Relaxed structures from a DFT study of an adlayer of atomic Br on Al-terminated Al3Ta(110)

They can include metastable forms and reference structures, such as a clean host or a free molecule. Learned potentials proposed many of the starting structures, and made any amorphous part.

A slab (Al66Br13Ta18), relaxed in rev-vdW-DF2 with the first 48 atoms held:
97
Lattice="10.8783 0 0 -2.7196 12.8247 0 0 0 25" pbc="T T F"
Al 1.36 2.138 6
Al 4.079 2.138 6
Al 6.799 2.138 6
Al 9.518 2.138 6
Al -1.36 6.412 6
Al 1.36 6.412 6
Al 4.079 6.412 6
Al 6.799 6.412 6
Al -1.36 10.687 6
Al 1.36 10.687 6
Al 4.079 10.687 6
Al 6.799 10.687 6
Al 0 0 7.36
Ta 2.72 0 7.36
Al 5.439 0 7.36
Ta 8.159 0 7.36
Ta 0 4.275 7.36
Al 2.72 4.275 7.36
Ta 5.439 4.275 7.36
Al 8.159 4.275 7.36
Al 0 8.55 7.36
Ta 2.72 8.55 7.36
Al 5.439 8.55 7.36
Ta 8.159 8.55 7.36
Al 1.36 2.138 8.72
Al 4.079 2.138 8.72
Al 6.799 2.138 8.72
Al 9.518 2.138 8.72
Al -1.36 6.412 8.72
Al 1.36 6.412 8.72
Al 4.079 6.412 8.72
Al 6.799 6.412 8.72
Al -1.36 10.687 8.72
Al 1.36 10.687 8.72
Al 4.079 10.687 8.72
Al 6.799 10.687 8.72
Ta 0 0 10.079
Al 2.72 0 10.079
Ta 5.439 0 10.079
Al 8.159 0 10.079
Al 0 4.275 10.079
Ta 2.72 4.275 10.079
Al 5.439 4.275 10.079
Ta 8.159 4.275 10.079
Ta 0 8.55 10.079
Al 2.72 8.55 10.079
Ta 5.439 8.55 10.079
Al 8.159 8.55 10.079
Al 6.803 2.129 11.369
Al 9.516 2.13 11.369
Al 1.354 6.415 11.432
Al 4.084 6.414 11.431
Al -1.356 10.688 11.413
Al 1.355 10.65 11.443
Al 6.799 10.725 11.428
Al 4.08 10.687 11.456
Al 1.365 2.088 11.594
Al 4.076 2.088 11.595
Al -1.371 6.468 11.588
Al 6.812 6.464 11.584
Ta 8.152 8.705 12.7
Ta 0.008 12.691 12.687
Ta 2.723 8.552 12.757
Ta 5.435 12.799 12.791
Al 2.719 4.218 12.94
Ta 0 4.282 12.87
Ta 5.437 4.282 12.871
Al 8.158 4.302 12.87
Al -0.022 8.544 12.908
Al 5.458 8.521 12.898
Al -2.681 12.784 12.878
Al 2.685 12.777 12.885
Al 6.587 2.106 13.932
Al 9.723 2.106 13.933
Al 1.364 6.497 14.131
Al 4.065 6.489 14.131
Al -1.354 10.705 14.218
Al 6.802 10.663 14.234
Al 4.051 10.599 14.292
Al 1.358 10.675 14.266
Br 2.721 1.223 15.04
Al -1.101 5.397 15.022
Al 6.538 5.402 15.021
Br 8.16 7.413 15.038
Al 1.041 3.224 15.178
Al 4.397 3.222 15.18
Br 8.155 1.029 15.496
Br 2.717 11.833 16.086
Br 8.162 11.856 16.052
Br -0.023 9.879 16.208
Br 5.463 9.887 16.229
Br 0.365 6.612 16.543
Br 5.071 6.615 16.542
Br 2.72 4.309 16.61
Br 8.156 4.539 16.704
Br -0.026 2.415 17.13
Br 5.461 2.409 17.134

A slab (Al66Br13Ta18), relaxed in rev-vdW-DF2 with the first 48 atoms held:
97
Lattice="10.8783 0 0 -2.7196 12.8247 0 0 0 25" pbc="T T F"
Al 1.36 2.138 6
Al 4.079 2.138 6
Al 6.799 2.138 6
Al 9.518 2.138 6
Al -1.36 6.412 6
Al 1.36 6.412 6
Al 4.079 6.412 6
Al 6.799 6.412 6
Al -1.36 10.687 6
Al 1.36 10.687 6
Al 4.079 10.687 6
Al 6.799 10.687 6
Al 0 0 7.36
Ta 2.72 0 7.36
Al 5.439 0 7.36
Ta 8.159 0 7.36
Ta 0 4.275 7.36
Al 2.72 4.275 7.36
Ta 5.439 4.275 7.36
Al 8.159 4.275 7.36
Al 0 8.55 7.36
Ta 2.72 8.55 7.36
Al 5.439 8.55 7.36
Ta 8.159 8.55 7.36
Al 1.36 2.138 8.72
Al 4.079 2.138 8.72
Al 6.799 2.138 8.72
Al 9.518 2.138 8.72
Al -1.36 6.412 8.72
Al 1.36 6.412 8.72
Al 4.079 6.412 8.72
Al 6.799 6.412 8.72
Al -1.36 10.687 8.72
Al 1.36 10.687 8.72
Al 4.079 10.687 8.72
Al 6.799 10.687 8.72
Ta 0 0 10.079
Al 2.72 0 10.079
Ta 5.439 0 10.079
Al 8.159 0 10.079
Al 0 4.275 10.079
Ta 2.72 4.275 10.079
Al 5.439 4.275 10.079
Ta 8.159 4.275 10.079
Ta 0 8.55 10.079
Al 2.72 8.55 10.079
Ta 5.439 8.55 10.079
Al 8.159 8.55 10.079
Al 1.367 2.098 11.417
Al 4.073 2.097 11.416
Al 6.792 2.097 11.439
Al 9.526 2.097 11.441
Al -1.356 10.693 11.431
Al 1.358 10.692 11.432
Al 4.081 10.684 11.436
Al 6.796 10.686 11.435
Al 1.363 6.439 11.568
Al 4.08 6.443 11.572
Al 6.807 6.435 11.588
Al 9.508 6.43 11.585
Ta 2.72 8.649 12.684
Ta 8.158 8.661 12.681
Ta 5.439 12.767 12.723
Ta 0.005 4.232 12.822
Al 2.721 4.226 12.812
Ta 5.436 4.232 12.822
Ta 0.001 12.761 12.835
Al 8.16 4.163 12.87
Al -0.001 8.441 12.901
Al 5.442 8.476 12.912
Al 2.738 12.773 12.916
Al 8.141 12.779 12.915
Al 1.203 2.126 14.08
Al 4.24 2.122 14.081
Al 6.862 1.987 14.171
Al 9.459 1.986 14.179
Al 1.357 10.541 14.22
Al -1.36 10.552 14.218
Al 4.11 10.623 14.232
Al 6.771 10.633 14.232
Al 6.712 5.319 14.938
Al 9.606 5.308 14.943
Al 1.294 5.235 14.955
Al 4.149 5.213 14.966
Br 2.731 7.357 15.043
Br 8.154 7.401 15.066
Br 2.718 0.772 15.556
Br -0.002 9.519 16.131
Br 5.444 9.519 16.131
Br 2.71 11.478 16.13
Br 8.172 11.483 16.134
Br -0.403 1.949 16.403
Br 5.836 1.949 16.395
Br 2.712 4.047 16.629
Br 8.157 4.315 16.649
Br 0.069 6.147 16.924
Br 5.368 6.137 16.931

A slab (Al66Br13Ta18), relaxed in rev-vdW-DF2 with the first 48 atoms held:
97
Lattice="10.8783 0 0 -2.7196 12.8247 0 0 0 25" pbc="T T F"
Al 1.36 2.138 6
Al 4.079 2.138 6
Al 6.799 2.138 6
Al 9.518 2.138 6
Al -1.36 6.412 6
Al 1.36 6.412 6
Al 4.079 6.412 6
Al 6.799 6.412 6
Al -1.36 10.687 6
Al 1.36 10.687 6
Al 4.079 10.687 6
Al 6.799 10.687 6
Al 0 0 7.36
Ta 2.72 0 7.36
Al 5.439 0 7.36
Ta 8.159 0 7.36
Ta 0 4.275 7.36
Al 2.72 4.275 7.36
Ta 5.439 4.275 7.36
Al 8.159 4.275 7.36
Al 0 8.55 7.36
Ta 2.72 8.55 7.36
Al 5.439 8.55 7.36
Ta 8.159 8.55 7.36
Al 1.36 2.138 8.72
Al 4.079 2.138 8.72
Al 6.799 2.138 8.72
Al 9.518 2.138 8.72
Al -1.36 6.412 8.72
Al 1.36 6.412 8.72
Al 4.079 6.412 8.72
Al 6.799 6.412 8.72
Al -1.36 10.687 8.72
Al 1.36 10.687 8.72
Al 4.079 10.687 8.72
Al 6.799 10.687 8.72
Ta 0 0 10.079
Al 2.72 0 10.079
Ta 5.439 0 10.079
Al 8.159 0 10.079
Al 0 4.275 10.079
Ta 2.72 4.275 10.079
Al 5.439 4.275 10.079
Ta 8.159 4.275 10.079
Ta 0 8.55 10.079
Al 2.72 8.55 10.079
Ta 5.439 8.55 10.079
Al 8.159 8.55 10.079
Al 4.038 2.108 11.381
Al 6.776 2.126 11.445
Al 9.515 2.134 11.371
Al 1.386 6.423 11.391
Al -1.377 10.686 11.377
Al 1.365 10.676 11.435
Al 4.094 10.693 11.362
Al 6.788 10.715 11.543
Al 1.353 2.065 11.587
Al 4.09 6.408 11.581
Al 6.791 6.422 11.591
Al -1.347 6.463 11.597
Ta 8.149 0.055 12.743
Ta 2.699 8.579 12.742
Ta 8.13 8.644 12.745
Ta 0.011 4.248 12.84
Al 2.694 4.232 12.816
Ta 0.019 12.715 12.76
Ta 5.413 4.192 12.868
Al 8.164 4.242 12.854
Al -0.022 8.64 12.929
Al 5.45 8.567 12.876
Al 2.724 12.753 12.922
Al 8.166 12.755 12.87
Al 4.221 2.06 13.946
Al 9.548 2.043 14.031
Al 1.202 6.503 14.003
Al 3.981 10.637 13.962
Al -1.395 10.659 14.082
Al 6.824 1.993 14.195
Al 1.35 10.688 14.218
Al 1.057 3.036 14.943
Al -1.002 5.286 15.027
Br 8.056 7.079 14.967
Al 6.686 4.904 15.137
Al 4.046 5.024 15.058
Al 7.051 9.711 15.082
Br 3.288 7.414 15.196
Br 2.58 0.979 15.334
Br 5.628 11.82 15.306
Br 10.37 1.59 16.376
Br 0.2 6.969 16.37
Br 6.143 1.625 16.476
Br -1.9 10.76 16.484
Br 1.887 10.761 16.528
Br 2.328 4.088 16.747
Br 8.515 4.359 16.816
Br 5.905 8.921 16.974
Br 5.356 5.406 17.169

A slab (Al66Br14Ta18), relaxed in rev-vdW-DF2 with the first 48 atoms held:
98
Lattice="10.8783 0 0 -2.7196 12.8247 0 0 0 25" pbc="T T F"
Al 1.36 2.138 6
Al 4.079 2.138 6
Al 6.799 2.138 6
Al 9.518 2.138 6
Al -1.36 6.412 6
Al 1.36 6.412 6
Al 4.079 6.412 6
Al 6.799 6.412 6
Al -1.36 10.687 6
Al 1.36 10.687 6
Al 4.079 10.687 6
Al 6.799 10.687 6
Al 0 0 7.36
Ta 2.72 0 7.36
Al 5.439 0 7.36
Ta 8.159 0 7.36
Ta 0 4.275 7.36
Al 2.72 4.275 7.36
Ta 5.439 4.275 7.36
Al 8.159 4.275 7.36
Al 0 8.55 7.36
Ta 2.72 8.55 7.36
Al 5.439 8.55 7.36
Ta 8.159 8.55 7.36
Al 1.36 2.138 8.72
Al 4.079 2.138 8.72
Al 6.799 2.138 8.72
Al 9.518 2.138 8.72
Al -1.36 6.412 8.72
Al 1.36 6.412 8.72
Al 4.079 6.412 8.72
Al 6.799 6.412 8.72
Al -1.36 10.687 8.72
Al 1.36 10.687 8.72
Al 4.079 10.687 8.72
Al 6.799 10.687 8.72
Ta 0 0 10.079
Al 2.72 0 10.079
Ta 5.439 0 10.079
Al 8.159 0 10.079
Al 0 4.275 10.079
Ta 2.72 4.275 10.079
Al 5.439 4.275 10.079
Ta 8.159 4.275 10.079
Ta 0 8.55 10.079
Al 2.72 8.55 10.079
Ta 5.439 8.55 10.079
Al 8.159 8.55 10.079
Al 1.357 2.095 11.427
Al 4.082 2.095 11.427
Al 6.796 2.095 11.427
Al 9.522 2.094 11.427
Al -1.358 10.69 11.429
Al 1.358 10.69 11.428
Al 4.082 10.69 11.428
Al 6.797 10.69 11.428
Al -1.364 6.446 11.565
Al 1.366 6.447 11.565
Al 4.075 6.447 11.564
Al 6.805 6.447 11.566
Ta 2.72 8.652 12.677
Ta 8.159 8.652 12.677
Al 2.721 4.213 12.844
Al 8.16 4.21 12.847
Ta 0.002 4.268 12.804
Ta 5.44 4.268 12.804
Ta 0.001 12.756 12.824
Ta 5.44 12.755 12.825
Al 0.001 8.441 12.896
Al 5.441 8.442 12.896
Al 2.721 12.8 12.93
Al 8.159 12.8 12.929
Al 1.298 2.146 14.129
Al 4.144 2.146 14.128
Al 6.74 2.145 14.131
Al 9.58 2.145 14.13
Al -1.354 10.552 14.189
Al 1.356 10.552 14.188
Al 4.085 10.553 14.188
Al 6.796 10.553 14.187
Al 1.283 5.324 14.93
Al 4.16 5.318 14.934
Al 6.723 5.327 14.928
Al 9.598 5.317 14.934
Br 2.721 7.406 15.06
Br 8.162 7.407 15.061
Br 2.72 0.586 15.549
Br 8.16 0.579 15.552
Br 0 9.575 16.126
Br 5.44 9.58 16.127
Br 2.718 11.535 16.082
Br 8.161 11.535 16.082
Br -0.002 2.232 16.377
Br 5.442 2.231 16.377
Br 2.72 4.207 16.606
Br 8.157 4.209 16.606
Br 0.001 6.2 16.912
Br 5.44 6.203 16.911

A slab (Al66Br14Ta18), relaxed in rev-vdW-DF2 with the first 48 atoms held:
98
Lattice="10.8783 0 0 -2.7196 12.8247 0 0 0 25" pbc="T T F"
Al 1.36 2.138 6
Al 4.079 2.138 6
Al 6.799 2.138 6
Al 9.518 2.138 6
Al -1.36 6.412 6
Al 1.36 6.412 6
Al 4.079 6.412 6
Al 6.799 6.412 6
Al -1.36 10.687 6
Al 1.36 10.687 6
Al 4.079 10.687 6
Al 6.799 10.687 6
Al 0 0 7.36
Ta 2.72 0 7.36
Al 5.439 0 7.36
Ta 8.159 0 7.36
Ta 0 4.275 7.36
Al 2.72 4.275 7.36
Ta 5.439 4.275 7.36
Al 8.159 4.275 7.36
Al 0 8.55 7.36
Ta 2.72 8.55 7.36
Al 5.439 8.55 7.36
Ta 8.159 8.55 7.36
Al 1.36 2.138 8.72
Al 4.079 2.138 8.72
Al 6.799 2.138 8.72
Al 9.518 2.138 8.72
Al -1.36 6.412 8.72
Al 1.36 6.412 8.72
Al 4.079 6.412 8.72
Al 6.799 6.412 8.72
Al -1.36 10.687 8.72
Al 1.36 10.687 8.72
Al 4.079 10.687 8.72
Al 6.799 10.687 8.72
Ta 0 0 10.079
Al 2.72 0 10.079
Ta 5.439 0 10.079
Al 8.159 0 10.079
Al 0 4.275 10.079
Ta 2.72 4.275 10.079
Al 5.439 4.275 10.079
Ta 8.159 4.275 10.079
Ta 0 8.55 10.079
Al 2.72 8.55 10.079
Ta 5.439 8.55 10.079
Al 8.159 8.55 10.079
Al 1.413 2.147 11.425
Al 4.133 2.128 11.426
Al 6.852 2.147 11.426
Al 9.572 2.128 11.426
Al 1.334 6.403 11.36
Al 6.773 6.402 11.36
Al 1.335 10.697 11.36
Al 6.774 10.697 11.36
Al 4.074 6.396 11.617
Al 9.513 6.396 11.617
Al -1.365 10.704 11.615
Al 4.074 10.704 11.614
Ta 8.222 0.088 12.75
Ta 0.063 4.186 12.749
Ta 5.502 4.185 12.75
Ta 2.783 0.088 12.75
Al 0.05 0.037 12.867
Al 5.489 0.036 12.868
Al 2.769 4.238 12.868
Al 8.209 4.239 12.869
Al -0.054 8.549 12.942
Al 5.385 8.549 12.942
Ta 2.67 8.551 12.938
Ta 8.109 8.55 12.938
Al 1.417 6.368 13.908
Al 6.855 6.369 13.909
Al 1.414 10.73 13.909
Al 6.854 10.731 13.908
Al 1.36 2.133 14.228
Al 4.079 2.143 14.228
Al 6.8 2.132 14.227
Al 9.519 2.144 14.228
Br -0.261 5.25 15.304
Br 5.174 5.251 15.302
Al 3.583 7.205 15.294
Al 9.024 7.204 15.29
Al -1.855 9.895 15.289
Al 3.587 9.897 15.286
Br -0.266 11.851 15.303
Br 5.177 11.851 15.305
Br -0.07 1.137 16.125
Br 5.37 1.137 16.125
Br 2.65 3.138 16.127
Br 8.09 3.139 16.126
Br -0.218 8.55 16.576
Br 5.221 8.551 16.577
Br 2.457 6.479 17.219
Br 7.895 6.477 17.213
Br 2.454 10.626 17.206
Br 7.894 10.623 17.212

A slab (Al66Br14Ta18), relaxed in rev-vdW-DF2 with the first 48 atoms held:
98
Lattice="10.8783 0 0 -2.7196 12.8247 0 0 0 25" pbc="T T F"
Al 1.36 2.138 6
Al 4.079 2.138 6
Al 6.799 2.138 6
Al 9.518 2.138 6
Al -1.36 6.412 6
Al 1.36 6.412 6
Al 4.079 6.412 6
Al 6.799 6.412 6
Al -1.36 10.687 6
Al 1.36 10.687 6
Al 4.079 10.687 6
Al 6.799 10.687 6
Al 0 0 7.36
Ta 2.72 0 7.36
Al 5.439 0 7.36
Ta 8.159 0 7.36
Ta 0 4.275 7.36
Al 2.72 4.275 7.36
Ta 5.439 4.275 7.36
Al 8.159 4.275 7.36
Al 0 8.55 7.36
Ta 2.72 8.55 7.36
Al 5.439 8.55 7.36
Ta 8.159 8.55 7.36
Al 1.36 2.138 8.72
Al 4.079 2.138 8.72
Al 6.799 2.138 8.72
Al 9.518 2.138 8.72
Al -1.36 6.412 8.72
Al 1.36 6.412 8.72
Al 4.079 6.412 8.72
Al 6.799 6.412 8.72
Al -1.36 10.687 8.72
Al 1.36 10.687 8.72
Al 4.079 10.687 8.72
Al 6.799 10.687 8.72
Ta 0 0 10.079
Al 2.72 0 10.079
Ta 5.439 0 10.079
Al 8.159 0 10.079
Al 0 4.275 10.079
Ta 2.72 4.275 10.079
Al 5.439 4.275 10.079
Ta 8.159 4.275 10.079
Ta 0 8.55 10.079
Al 2.72 8.55 10.079
Ta 5.439 8.55 10.079
Al 8.159 8.55 10.079
Al 4.062 2.106 11.404
Al 6.817 2.105 11.403
Al -1.352 6.437 11.447
Al 1.35 6.44 11.449
Al 4.076 6.446 11.423
Al 6.805 6.444 11.425
Al -1.355 10.687 11.425
Al 1.363 10.68 11.442
Al 4.077 10.677 11.445
Al 6.793 10.685 11.427
Al 1.36 2.126 11.601
Al 9.518 2.124 11.598
Ta 5.441 4.268 12.669
Ta 0.025 12.756 12.734
Ta 5.413 12.754 12.732
Al -0.003 0.036 12.842
Ta 2.72 8.612 12.827
Ta 8.159 8.607 12.815
Al 5.439 0.044 12.902
Ta -0.002 4.285 12.859
Al 2.733 4.312 12.927
Al 8.146 4.306 12.919
Al 0.002 8.54 12.917
Al 5.438 8.506 12.932
Al 4.091 2.225 14.046
Al 6.777 2.221 14.046
Al 4.117 6.316 14.132
Al 6.744 6.308 14.13
Al -1.299 6.385 14.156
Al 1.322 6.385 14.167
Al 6.798 10.743 14.18
Al -1.369 10.754 14.182
Al 1.35 10.766 14.216
Al 4.094 10.754 14.213
Br 2.325 1.013 15.23
Br 8.552 1.024 15.222
Al 1.327 3.397 15.186
Al 9.556 3.41 15.191
Br 8.152 7.924 15.531
Br 2.723 7.965 15.548
Br 5.437 2.214 16.125
Br -0.022 9.792 16.096
Br 5.457 9.775 16.105
Br 2.724 11.671 16.134
Br 8.151 11.715 16.117
Br 5.426 6.23 16.246
Br 0.009 6.297 16.376
Br 2.818 4.328 16.713
Br 8.055 4.342 16.706
Br -0.005 2.499 17.158

A slab (Al66Br15Ta18), relaxed in rev-vdW-DF2 with the first 48 atoms held:
99
Lattice="10.8783 0 0 -2.7196 12.8247 0 0 0 25" pbc="T T F"
Al 1.36 2.138 6
Al 4.079 2.138 6
Al 6.799 2.138 6
Al 9.518 2.138 6
Al -1.36 6.412 6
Al 1.36 6.412 6
Al 4.079 6.412 6
Al 6.799 6.412 6
Al -1.36 10.687 6
Al 1.36 10.687 6
Al 4.079 10.687 6
Al 6.799 10.687 6
Al 0 0 7.36
Ta 2.72 0 7.36
Al 5.439 0 7.36
Ta 8.159 0 7.36
Ta 0 4.275 7.36
Al 2.72 4.275 7.36
Ta 5.439 4.275 7.36
Al 8.159 4.275 7.36
Al 0 8.55 7.36
Ta 2.72 8.55 7.36
Al 5.439 8.55 7.36
Ta 8.159 8.55 7.36
Al 1.36 2.138 8.72
Al 4.079 2.138 8.72
Al 6.799 2.138 8.72
Al 9.518 2.138 8.72
Al -1.36 6.412 8.72
Al 1.36 6.412 8.72
Al 4.079 6.412 8.72
Al 6.799 6.412 8.72
Al -1.36 10.687 8.72
Al 1.36 10.687 8.72
Al 4.079 10.687 8.72
Al 6.799 10.687 8.72
Ta 0 0 10.079
Al 2.72 0 10.079
Ta 5.439 0 10.079
Al 8.159 0 10.079
Al 0 4.275 10.079
Ta 2.72 4.275 10.079
Al 5.439 4.275 10.079
Ta 8.159 4.275 10.079
Ta 0 8.55 10.079
Al 2.72 8.55 10.079
Ta 5.439 8.55 10.079
Al 8.159 8.55 10.079
Al 1.357 2.129 11.381
Al 9.486 2.128 11.398
Al -1.341 6.371 11.435
Al 4.077 6.423 11.362
Al 6.801 6.421 11.388
Al 4.083 2.177 11.547
Al 6.774 2.175 11.542
Al 1.336 6.36 11.554
Al -1.367 10.679 11.561
Al 1.375 10.688 11.559
Al 4.077 10.691 11.577
Al 6.795 10.684 11.596
Ta 5.417 4.398 12.681
Ta 2.726 8.431 12.673
Ta 8.172 8.464 12.727
Ta 2.721 0.067 12.752
Ta 8.125 0.084 12.757
Ta -0.044 4.17 12.764
Al 2.711 4.231 12.878
Al 8.131 4.249 12.896
Al 8.138 12.747 12.944
Al 2.709 12.792 12.913
Al 0.025 8.621 12.989
Al 5.424 8.672 13.048
Al 4.042 6.389 14.002
Al 1.352 2.093 14.052
Al 9.53 2.1 14.075
Al 6.733 6.452 14.061
Al 9.394 6.477 14.109
Al 2.805 10.342 14.436
Al 3.813 1.248 14.92
Al 7.065 1.267 14.929
Al 8.362 9.95 14.931
Br -0.12 11.191 14.899
Al 1.865 7.621 15.009
Br 5.442 3.23 15.091
Br 5.283 11.156 15.103
Br 0.385 5.369 15.262
Br 7.85 5.843 16.189
Br 8.099 12.117 16.403
Br 2.191 2.308 16.483
Br 8.74 2.302 16.475
Br 3.652 6.342 16.451
Br 5.55 0.506 16.81
Al 2.033 10.606 16.93
Br 0.677 8.359 16.987
Br 7.422 8.993 17.406
Al 6.185 11.014 17.553
Br 4.049 9.768 18.152
Br 0.662 11.443 18.606
Br 6.051 12.474 19.294
